Relaxed structures from a DFT study of Ru(chd)(CO)3 adsorbed on Ru(0001) precovered with 7.5 CO per nm²

They can include metastable forms and reference structures, such as a clean host or a free molecule. Learned potentials proposed many of the starting structures, and made any amorphous part.

A slab (C21H8O15Ru101), relaxed in rev-vdW-DF2 with the first 50 atoms held:
145
Lattice="13.5531 0 0 -6.7765 11.7373 0 0 0 25" pbc="T T F"
Ru 0 1.565 6
Ru 2.711 1.565 6
Ru 5.421 1.565 6
Ru 8.132 1.565 6
Ru 10.842 1.565 6
Ru -1.355 3.912 6
Ru 1.355 3.912 6
Ru 4.066 3.912 6
Ru 6.777 3.912 6
Ru 9.487 3.912 6
Ru -2.711 6.26 6
Ru 0 6.26 6
Ru 2.711 6.26 6
Ru 5.421 6.26 6
Ru 8.132 6.26 6
Ru -4.066 8.607 6
Ru -1.355 8.607 6
Ru 1.355 8.607 6
Ru 4.066 8.607 6
Ru 6.776 8.607 6
Ru -5.421 10.955 6
Ru -2.711 10.955 6
Ru 0 10.955 6
Ru 2.711 10.955 6
Ru 5.421 10.955 6
Ru 1.355 0.782 8.138
Ru 4.066 0.782 8.138
Ru 6.777 0.782 8.138
Ru 9.487 0.782 8.138
Ru 12.198 0.782 8.138
Ru 0 3.13 8.138
Ru 2.711 3.13 8.138
Ru 5.421 3.13 8.138
Ru 8.132 3.13 8.138
Ru 10.843 3.13 8.138
Ru -1.355 5.477 8.138
Ru 1.355 5.477 8.138
Ru 4.066 5.477 8.138
Ru 6.777 5.477 8.138
Ru 9.487 5.477 8.138
Ru -2.711 7.825 8.138
Ru 0 7.825 8.138
Ru 2.711 7.825 8.138
Ru 5.421 7.825 8.138
Ru 8.132 7.825 8.138
Ru -4.066 10.172 8.138
Ru -1.355 10.172 8.138
Ru 1.355 10.172 8.138
Ru 4.066 10.172 8.138
Ru 6.777 10.172 8.138
Ru -0.001 1.563 10.236
Ru 2.711 1.58 10.239
Ru 5.425 1.555 10.237
Ru -1.374 3.903 10.244
Ru 6.785 3.912 10.249
Ru -2.717 6.261 10.232
Ru 8.133 6.255 10.249
Ru -4.05 8.601 10.242
Ru 0.001 10.961 10.235
Ru 2.711 10.963 10.241
Ru 8.129 1.56 10.257
Ru 10.834 1.575 10.263
Ru 1.367 3.905 10.259
Ru 4.05 3.918 10.27
Ru 9.493 3.897 10.296
Ru 0.002 6.268 10.258
Ru 2.739 6.277 10.292
Ru 5.406 6.272 10.279
Ru -1.345 8.596 10.254
Ru 1.356 8.588 10.28
Ru 4.069 8.567 10.278
Ru 6.763 8.6 10.254
Ru -5.429 10.954 10.254
Ru -2.714 10.96 10.259
Ru 5.435 10.958 10.262
Ru 1.317 5.447 12.31
Ru 6.82 5.458 12.321
Ru -4.082 10.152 12.28
Ru 4.064 10.209 12.298
Ru 6.812 10.175 12.338
Ru 1.341 0.75 12.439
Ru 4.088 0.761 12.435
Ru 6.772 0.775 12.389
Ru 9.487 0.764 12.447
Ru 12.236 0.76 12.437
Ru -0.007 3.128 12.38
Ru 2.711 3.119 12.36
Ru 5.417 3.13 12.369
Ru 8.11 3.13 12.436
Ru 10.864 3.157 12.423
Ru -1.371 5.49 12.397
Ru 9.5 5.516 12.354
Ru -2.723 7.819 12.364
Ru -0.011 7.826 12.363
Ru 8.17 7.861 12.415
Ru -1.362 10.199 12.44
Ru 1.364 10.161 12.379
Ru 4.07 5.441 12.499
Ru 2.678 7.833 12.518
Ru 5.461 7.838 12.494
C 9.4 4.007 13.813
C -1.504 8.729 13.843
C 10.898 1.191 13.934
C 2.687 1.382 13.87
C 8.079 1.413 13.882
C -6.762 11.735 13.913
C 2.505 6.182 13.954
C 4.154 8.836 13.954
C -1.588 11.578 13.979
C 5.682 6.132 14.068
C 5.372 3.014 14.266
C 0.01 3.059 14.286
C -1.457 5.62 14.295
C 8.423 8.023 14.282
C 1.308 10.06 14.282
O 1.524 5.571 14.442
O 4.184 9.995 14.421
O 6.7 5.555 14.472
Ru 4.108 7.037 14.779
O 2.69 1.628 15.032
O 9.456 4.12 14.995
O -1.438 8.549 15.015
O 10.913 1.343 15.103
O 7.999 1.459 15.062
O 6.797 11.5 15.074
O -1.517 11.629 15.154
O 5.344 2.919 15.414
O 0.027 3.007 15.435
O -1.499 5.683 15.444
O 8.567 8.138 15.426
O 1.266 10.006 15.433
H 5.777 8.848 16.303
H 3.39 4.712 16.351
C 3.909 5.65 16.578
C 5.231 7.932 16.552
H 2.01 6.791 16.703
C 3.101 6.817 16.715
C 3.817 8.051 16.704
H 3.299 9.011 16.683
H 6.98 6.718 16.792
H 5.822 4.725 16.881
C 5.222 5.538 17.308
C 6.002 6.859 17.271
H 4.997 5.234 18.347
H 6.216 7.229 18.291

A slab (C21H8O15Ru101), relaxed in rev-vdW-DF2 with the first 50 atoms held:
145
Lattice="13.5531 0 0 -6.7765 11.7373 0 0 0 25" pbc="T T F"
Ru 0 1.565 6
Ru 2.711 1.565 6
Ru 5.421 1.565 6
Ru 8.132 1.565 6
Ru 10.842 1.565 6
Ru -1.355 3.912 6
Ru 1.355 3.912 6
Ru 4.066 3.912 6
Ru 6.777 3.912 6
Ru 9.487 3.912 6
Ru -2.711 6.26 6
Ru 0 6.26 6
Ru 2.711 6.26 6
Ru 5.421 6.26 6
Ru 8.132 6.26 6
Ru -4.066 8.607 6
Ru -1.355 8.607 6
Ru 1.355 8.607 6
Ru 4.066 8.607 6
Ru 6.776 8.607 6
Ru -5.421 10.955 6
Ru -2.711 10.955 6
Ru 0 10.955 6
Ru 2.711 10.955 6
Ru 5.421 10.955 6
Ru 1.355 0.782 8.138
Ru 4.066 0.782 8.138
Ru 6.777 0.782 8.138
Ru 9.487 0.782 8.138
Ru 12.198 0.782 8.138
Ru 0 3.13 8.138
Ru 2.711 3.13 8.138
Ru 5.421 3.13 8.138
Ru 8.132 3.13 8.138
Ru 10.843 3.13 8.138
Ru -1.355 5.477 8.138
Ru 1.355 5.477 8.138
Ru 4.066 5.477 8.138
Ru 6.777 5.477 8.138
Ru 9.487 5.477 8.138
Ru -2.711 7.825 8.138
Ru 0 7.825 8.138
Ru 2.711 7.825 8.138
Ru 5.421 7.825 8.138
Ru 8.132 7.825 8.138
Ru -4.066 10.172 8.138
Ru -1.355 10.172 8.138
Ru 1.355 10.172 8.138
Ru 4.066 10.172 8.138
Ru 6.777 10.172 8.138
Ru 8.11 1.554 10.241
Ru -1.368 3.906 10.246
Ru 9.501 3.905 10.236
Ru -4.07 8.598 10.25
Ru -1.341 8.603 10.233
Ru -5.422 10.969 10.235
Ru 0.004 1.556 10.256
Ru 2.702 1.574 10.258
Ru 5.435 1.553 10.264
Ru 10.849 1.577 10.254
Ru 1.354 3.91 10.254
Ru 4.059 3.914 10.268
Ru 6.783 3.914 10.252
Ru -2.713 6.258 10.262
Ru -0.006 6.268 10.259
Ru 2.738 6.274 10.291
Ru 5.396 6.276 10.292
Ru 8.139 6.263 10.278
Ru 1.358 8.595 10.28
Ru 4.064 8.592 10.272
Ru 6.773 8.599 10.258
Ru -2.711 10.949 10.252
Ru -0.008 10.968 10.267
Ru 2.707 10.959 10.252
Ru 5.421 10.959 10.254
Ru 12.21 0.795 12.305
Ru 10.854 3.133 12.315
Ru 1.309 5.44 12.311
Ru 6.807 5.456 12.323
Ru 8.139 7.837 12.343
Ru 4.065 10.221 12.307
Ru 1.361 0.78 12.374
Ru 4.097 0.766 12.441
Ru 6.772 0.777 12.369
Ru 9.507 0.801 12.4
Ru -0.02 3.092 12.402
Ru 2.708 3.13 12.36
Ru 5.434 3.136 12.388
Ru 8.165 3.145 12.397
Ru -1.366 5.452 12.403
Ru 9.494 5.51 12.362
Ru -2.736 7.812 12.44
Ru 0.002 7.814 12.362
Ru -4.094 10.165 12.371
Ru -1.352 10.194 12.438
Ru 1.35 10.176 12.388
Ru 6.786 10.204 12.403
Ru 4.054 5.449 12.488
Ru 2.656 7.824 12.523
Ru 5.473 7.829 12.503
C 2.746 1.508 13.815
C -1.431 8.62 13.845
C -3.995 6.951 13.885
C 4.015 8.816 13.933
C -1.476 11.668 13.936
C 2.534 6.09 13.966
C 5.751 6.279 14.062
C 8.489 3.471 14.244
C 6.675 10.785 14.209
C 9.896 0.876 14.261
C -0.181 2.725 14.263
C 5.437 3.04 14.282
C -1.404 5.42 14.306
C -4.076 10.083 14.281
C 1.27 10.147 14.288
O 1.551 5.477 14.445
O 4.049 9.967 14.423
O 6.751 5.678 14.471
Ru 4.095 7.025 14.778
O 2.638 1.661 14.993
O -1.23 8.496 15.012
O 5.466 0.01 15.104
O 9.365 6.964 15.054
O 6.608 11.08 15.33
O 10.131 0.915 15.392
O -0.285 2.518 15.396
O 5.442 2.955 15.433
O 8.661 3.643 15.375
O -4.044 10.037 15.432
O 1.228 10.125 15.441
O -1.438 5.414 15.458
H 3.635 4.636 16.345
H 5.6 8.988 16.298
C 5.153 8.02 16.542
C 4.064 5.618 16.565
H 2.064 6.567 16.733
C 3.148 6.699 16.725
H 7.016 6.974 16.691
C 3.739 7.997 16.718
H 3.13 8.902 16.709
H 6.059 4.872 16.836
C 6.05 7.018 17.215
C 5.397 5.629 17.273
H 6.275 7.399 18.229
H 5.221 5.314 18.318

A slab (C21H8O15Ru101), relaxed in rev-vdW-DF2 with the first 50 atoms held:
145
Lattice="13.5531 0 0 -6.7765 11.7373 0 0 0 25" pbc="T T F"
Ru 0 1.565 6
Ru 2.711 1.565 6
Ru 5.421 1.565 6
Ru 8.132 1.565 6
Ru 10.842 1.565 6
Ru -1.355 3.912 6
Ru 1.355 3.912 6
Ru 4.066 3.912 6
Ru 6.777 3.912 6
Ru 9.487 3.912 6
Ru -2.711 6.26 6
Ru 0 6.26 6
Ru 2.711 6.26 6
Ru 5.421 6.26 6
Ru 8.132 6.26 6
Ru -4.066 8.607 6
Ru -1.355 8.607 6
Ru 1.355 8.607 6
Ru 4.066 8.607 6
Ru 6.776 8.607 6
Ru -5.421 10.955 6
Ru -2.711 10.955 6
Ru 0 10.955 6
Ru 2.711 10.955 6
Ru 5.421 10.955 6
Ru 1.355 0.782 8.138
Ru 4.066 0.782 8.138
Ru 6.777 0.782 8.138
Ru 9.487 0.782 8.138
Ru 12.198 0.782 8.138
Ru 0 3.13 8.138
Ru 2.711 3.13 8.138
Ru 5.421 3.13 8.138
Ru 8.132 3.13 8.138
Ru 10.843 3.13 8.138
Ru -1.355 5.477 8.138
Ru 1.355 5.477 8.138
Ru 4.066 5.477 8.138
Ru 6.777 5.477 8.138
Ru 9.487 5.477 8.138
Ru -2.711 7.825 8.138
Ru 0 7.825 8.138
Ru 2.711 7.825 8.138
Ru 5.421 7.825 8.138
Ru 8.132 7.825 8.138
Ru -4.066 10.172 8.138
Ru -1.355 10.172 8.138
Ru 1.355 10.172 8.138
Ru 4.066 10.172 8.138
Ru 6.777 10.172 8.138
Ru 0.01 1.56 10.242
Ru 5.433 1.56 10.235
Ru -1.368 3.904 10.239
Ru 6.788 3.912 10.246
Ru 8.136 6.248 10.246
Ru -2.717 6.261 10.232
Ru -4.053 8.609 10.24
Ru -0.004 10.963 10.241
Ru 2.71 10.961 10.24
Ru 2.705 1.575 10.256
Ru 8.133 1.559 10.275
Ru 10.824 1.587 10.252
Ru 1.357 3.905 10.256
Ru 4.054 3.919 10.265
Ru 9.495 3.909 10.29
Ru 0.003 6.268 10.257
Ru 2.743 6.276 10.29
Ru 5.403 6.273 10.28
Ru -1.348 8.6 10.253
Ru 1.359 8.588 10.278
Ru 4.071 8.581 10.272
Ru 6.772 8.607 10.265
Ru -5.434 10.964 10.29
Ru -2.718 10.96 10.257
Ru 5.439 10.957 10.251
Ru 1.322 5.45 12.308
Ru 6.822 5.451 12.319
Ru 4.077 10.221 12.297
Ru 4.112 0.779 12.431
Ru 6.773 0.772 12.402
Ru 9.501 0.754 12.354
Ru 12.171 0.794 12.4
Ru 0.002 3.115 12.397
Ru 2.717 3.128 12.365
Ru 5.43 3.134 12.365
Ru 10.873 3.137 12.373
Ru -1.367 5.49 12.389
Ru 9.501 5.502 12.361
Ru -2.711 7.826 12.367
Ru -0.008 7.826 12.35
Ru 8.176 7.82 12.396
Ru -4.079 10.143 12.353
Ru -1.364 10.197 12.445
Ru 1.357 10.161 12.379
Ru 6.778 10.164 12.371
Ru 1.359 0.776 12.476
Ru 8.129 3.116 12.461
Ru 4.073 5.442 12.495
Ru 2.679 7.832 12.516
Ru 5.471 7.83 12.497
C 8.121 1.479 13.832
C 2.817 1.569 13.847
C 9.436 3.989 13.814
C -5.474 10.923 13.819
C -1.563 8.74 13.864
C 4.146 8.822 13.934
C 2.499 6.194 13.954
C -1.607 11.582 13.985
C 5.686 6.133 14.068
C 8.604 7.717 14.247
C 11.888 0.811 14.282
C 5.473 3.017 14.265
C 0.111 3.106 14.295
C -1.456 5.627 14.287
C 1.291 10.043 14.278
O 1.512 5.595 14.44
O 4.18 9.976 14.419
O 6.701 5.552 14.47
Ru 4.109 7.029 14.777
O 8.24 1.362 15.009
O 2.766 1.749 15.022
O 9.577 4.022 14.995
O -1.459 8.568 15.033
O -5.46 10.769 15.001
O -1.529 11.631 15.16
O 11.727 0.82 15.424
O 5.497 2.911 15.412
O 0.18 3.113 15.445
O -1.497 5.698 15.436
O 8.827 7.674 15.382
O 1.247 9.97 15.428
H 5.767 8.859 16.292
H 3.423 4.697 16.352
C 5.229 7.939 16.545
C 3.932 5.641 16.578
H 2.022 6.762 16.707
C 3.113 6.8 16.715
C 3.815 8.042 16.701
H 3.286 8.995 16.678
H 6.993 6.745 16.783
H 5.855 4.737 16.881
C 5.248 5.545 17.306
C 6.014 6.875 17.263
H 5.028 5.244 18.346
H 6.226 7.25 18.282

A slab (C21H8O15Ru101), relaxed in rev-vdW-DF2 with the first 50 atoms held:
145
Lattice="13.5531 0 0 -6.7765 11.7373 0 0 0 25" pbc="T T F"
Ru 0 1.565 6
Ru 2.711 1.565 6
Ru 5.421 1.565 6
Ru 8.132 1.565 6
Ru 10.842 1.565 6
Ru -1.355 3.912 6
Ru 1.355 3.912 6
Ru 4.066 3.912 6
Ru 6.777 3.912 6
Ru 9.487 3.912 6
Ru -2.711 6.26 6
Ru 0 6.26 6
Ru 2.711 6.26 6
Ru 5.421 6.26 6
Ru 8.132 6.26 6
Ru -4.066 8.607 6
Ru -1.355 8.607 6
Ru 1.355 8.607 6
Ru 4.066 8.607 6
Ru 6.776 8.607 6
Ru -5.421 10.955 6
Ru -2.711 10.955 6
Ru 0 10.955 6
Ru 2.711 10.955 6
Ru 5.421 10.955 6
Ru 1.355 0.782 8.138
Ru 4.066 0.782 8.138
Ru 6.777 0.782 8.138
Ru 9.487 0.782 8.138
Ru 12.198 0.782 8.138
Ru 0 3.13 8.138
Ru 2.711 3.13 8.138
Ru 5.421 3.13 8.138
Ru 8.132 3.13 8.138
Ru 10.843 3.13 8.138
Ru -1.355 5.477 8.138
Ru 1.355 5.477 8.138
Ru 4.066 5.477 8.138
Ru 6.777 5.477 8.138
Ru 9.487 5.477 8.138
Ru -2.711 7.825 8.138
Ru 0 7.825 8.138
Ru 2.711 7.825 8.138
Ru 5.421 7.825 8.138
Ru 8.132 7.825 8.138
Ru -4.066 10.172 8.138
Ru -1.355 10.172 8.138
Ru 1.355 10.172 8.138
Ru 4.066 10.172 8.138
Ru 6.777 10.172 8.138
Ru 0.001 1.572 10.235
Ru 5.427 1.562 10.235
Ru 8.132 1.576 10.236
Ru 10.841 1.582 10.245
Ru -1.357 3.9 10.25
Ru 4.067 3.932 10.248
Ru 0.008 6.271 10.25
Ru 8.133 6.257 10.25
Ru -4.054 8.611 10.224
Ru 0.016 10.946 10.241
Ru 2.702 10.936 10.246
Ru -2.729 10.972 10.243
Ru 2.718 1.569 10.271
Ru 1.354 3.898 10.255
Ru 6.788 3.902 10.254
Ru 9.499 3.907 10.304
Ru -2.713 6.263 10.252
Ru 2.749 6.282 10.286
Ru 5.403 6.274 10.275
Ru -1.353 8.599 10.25
Ru 1.361 8.616 10.307
Ru 4.072 8.579 10.287
Ru 6.773 8.609 10.274
Ru -5.43 10.942 10.259
Ru 5.44 10.953 10.254
Ru 4.089 0.774 12.294
Ru 2.688 3.119 12.346
Ru 6.816 5.447 12.325
Ru 1.338 5.452 12.304
Ru 4.091 10.228 12.303
Ru 6.768 0.775 12.416
Ru 9.483 0.78 12.391
Ru 12.209 0.796 12.38
Ru 0.027 3.126 12.399
Ru 5.385 3.114 12.379
Ru 8.115 3.111 12.37
Ru 10.833 3.128 12.439
Ru 9.475 5.489 12.365
Ru -2.691 7.811 12.357
Ru -0.027 7.842 12.389
Ru 8.172 7.823 12.395
Ru -4.045 10.165 12.356
Ru -1.407 10.185 12.4
Ru 1.336 10.207 12.373
Ru 6.788 10.176 12.362
Ru 1.369 0.816 12.463
Ru -1.334 5.509 12.451
Ru 4.069 5.454 12.509
Ru 5.466 7.836 12.492
Ru 2.685 7.851 12.624
C 9.418 3.958 13.801
C -5.276 11.037 13.83
C 1.576 2.247 13.94
C -1.082 4.069 13.904
C 1.2 8.706 13.863
C 4.193 8.813 13.948
C 2.579 6.116 13.982
C -1.625 6.793 13.965
C 5.717 6.058 14.108
C 4.919 3.024 14.215
C -1.879 10.017 14.239
C 6.65 0.667 14.305
C 9.5 0.732 14.292
C 12.39 0.824 14.279
C 8.526 7.79 14.261
O 1.576 5.53 14.441
O 4.229 9.973 14.426
O 6.727 5.462 14.488
Ru 4.174 7.006 14.8
O 9.335 3.975 14.989
O 1.081 8.885 15.04
O -5.366 10.818 14.997
O 1.633 2.398 15.111
O -1.137 3.929 15.076
O -1.664 6.97 15.128
O 4.678 2.933 15.345
O 9.514 0.707 15.444
O 12.507 0.832 15.424
O 8.712 7.772 15.402
O -2.122 9.931 15.366
O 6.572 0.607 15.455
H 5.944 8.737 16.285
H 3.298 4.767 16.412
C 3.877 5.671 16.621
C 5.339 7.864 16.55
H 3.471 9.062 16.65
H 2.055 6.932 16.711
C 3.146 6.888 16.737
C 3.934 8.075 16.698
H 5.742 4.646 16.871
H 7.022 6.572 16.859
C 5.193 5.48 17.329
C 6.038 6.763 17.305
H 6.235 7.133 18.328
H 4.972 5.163 18.365

A slab (C21H8O15Ru101), relaxed in rev-vdW-DF2 with the first 50 atoms held:
145
Lattice="13.5531 0 0 -6.7765 11.7373 0 0 0 30" pbc="T T F"
Ru 0 1.565 6
Ru 2.711 1.565 6
Ru 5.421 1.565 6
Ru 8.132 1.565 6
Ru 10.842 1.565 6
Ru -1.355 3.912 6
Ru 1.355 3.912 6
Ru 4.066 3.912 6
Ru 6.777 3.912 6
Ru 9.487 3.912 6
Ru -2.711 6.26 6
Ru 0 6.26 6
Ru 2.711 6.26 6
Ru 5.421 6.26 6
Ru 8.132 6.26 6
Ru -4.066 8.607 6
Ru -1.355 8.607 6
Ru 1.355 8.607 6
Ru 4.066 8.607 6
Ru 6.776 8.607 6
Ru -5.421 10.955 6
Ru -2.711 10.955 6
Ru 0 10.955 6
Ru 2.711 10.955 6
Ru 5.421 10.955 6
Ru 1.355 0.782 8.138
Ru 4.066 0.782 8.138
Ru 6.777 0.782 8.138
Ru 9.487 0.782 8.138
Ru 12.198 0.782 8.138
Ru 0 3.13 8.138
Ru 2.711 3.13 8.138
Ru 5.421 3.13 8.138
Ru 8.132 3.13 8.138
Ru 10.843 3.13 8.138
Ru -1.355 5.477 8.138
Ru 1.355 5.477 8.138
Ru 4.066 5.477 8.138
Ru 6.777 5.477 8.138
Ru 9.487 5.477 8.138
Ru -2.711 7.825 8.138
Ru 0 7.825 8.138
Ru 2.711 7.825 8.138
Ru 5.421 7.825 8.138
Ru 8.132 7.825 8.138
Ru -4.066 10.172 8.138
Ru -1.355 10.172 8.138
Ru 1.355 10.172 8.138
Ru 4.066 10.172 8.138
Ru 6.777 10.172 8.138
Ru 0.009 1.554 10.272
Ru 2.7 1.566 10.253
Ru 5.439 1.573 10.263
Ru 8.143 1.559 10.265
Ru 10.843 1.579 10.275
Ru -1.371 3.907 10.264
Ru 1.386 3.924 10.263
Ru 4.07 3.893 10.261
Ru 6.767 3.93 10.256
Ru 9.498 3.902 10.255
Ru 0.008 6.243 10.266
Ru -2.691 6.262 10.26
Ru 2.701 6.271 10.268
Ru 5.442 6.265 10.273
Ru 8.122 6.252 10.26
Ru -4.066 8.591 10.256
Ru -1.353 8.624 10.258
Ru 1.378 8.604 10.25
Ru 4.065 8.583 10.257
Ru 6.79 8.608 10.266
Ru -0.01 10.949 10.274
Ru -5.414 10.965 10.266
Ru -2.693 10.956 10.259
Ru 2.716 10.968 10.252
Ru 5.427 10.95 10.261
Ru 6.787 0.789 12.317
Ru 2.72 3.127 12.318
Ru 5.428 3.138 12.313
Ru -1.35 5.47 12.314
Ru 1.372 5.475 12.318
Ru 6.785 5.463 12.321
Ru -2.7 7.817 12.309
Ru 2.73 7.815 12.326
Ru -1.351 10.162 12.33
Ru 1.372 0.78 12.364
Ru 4.095 0.806 12.442
Ru 9.482 0.781 12.378
Ru 8.106 3.126 12.432
Ru 10.856 3.144 12.389
Ru 0.043 3.168 12.431
Ru 4.079 5.476 12.446
Ru 9.521 5.491 12.441
Ru 0.003 7.801 12.436
Ru 5.406 7.806 12.375
Ru 8.168 7.801 12.381
Ru 4.041 10.137 12.399
Ru -4.01 10.15 12.418
Ru 1.342 10.197 12.428
Ru 6.792 10.185 12.449
Ru 12.241 0.765 12.452
C 10.925 1.544 13.817
C 6.822 8.633 13.806
C 6.698 11.698 13.936
C 0.918 10.598 14.236
C 4.263 1.093 14.308
C 7.863 3.016 14.311
C 0.173 3.337 14.319
C 4.091 5.481 14.339
C 9.693 5.649 14.321
C -0.032 7.544 14.313
C -3.858 9.993 14.308
C 3.932 9.967 14.296
O 10.739 1.636 14.991
O 6.794 8.422 14.979
O 0.124 0.053 15.097
O 4.367 1.255 15.449
O 3.889 9.882 15.445
O 0.679 10.808 15.352
O 7.72 2.951 15.457
O 0.241 3.426 15.468
O 4.102 5.483 15.496
O 9.799 5.739 15.47
O -0.054 7.394 15.46
O -3.773 9.898 15.456
O 7.577 6.415 17.914
C 8.239 6.393 18.857
O -1.646 5.401 19.23
C -2.638 5.747 19.705
H 6.705 3.934 19.864
H 9.059 3.367 20.453
Ru 9.239 6.273 20.489
H 5.764 5.905 20.65
C -3.804 8.119 20.63
O -3.533 9.236 20.726
C 7.026 4.135 20.896
C 8.539 4.189 20.952
C 6.399 5.442 21.42
H 6.68 3.274 21.496
C 7.464 6.429 21.853
C 9.191 4.763 22.093
H 7.105 7.434 22.095
H 5.735 5.235 22.279
H 10.131 4.381 22.496
C 8.614 5.969 22.578
H 9.088 6.547 23.372
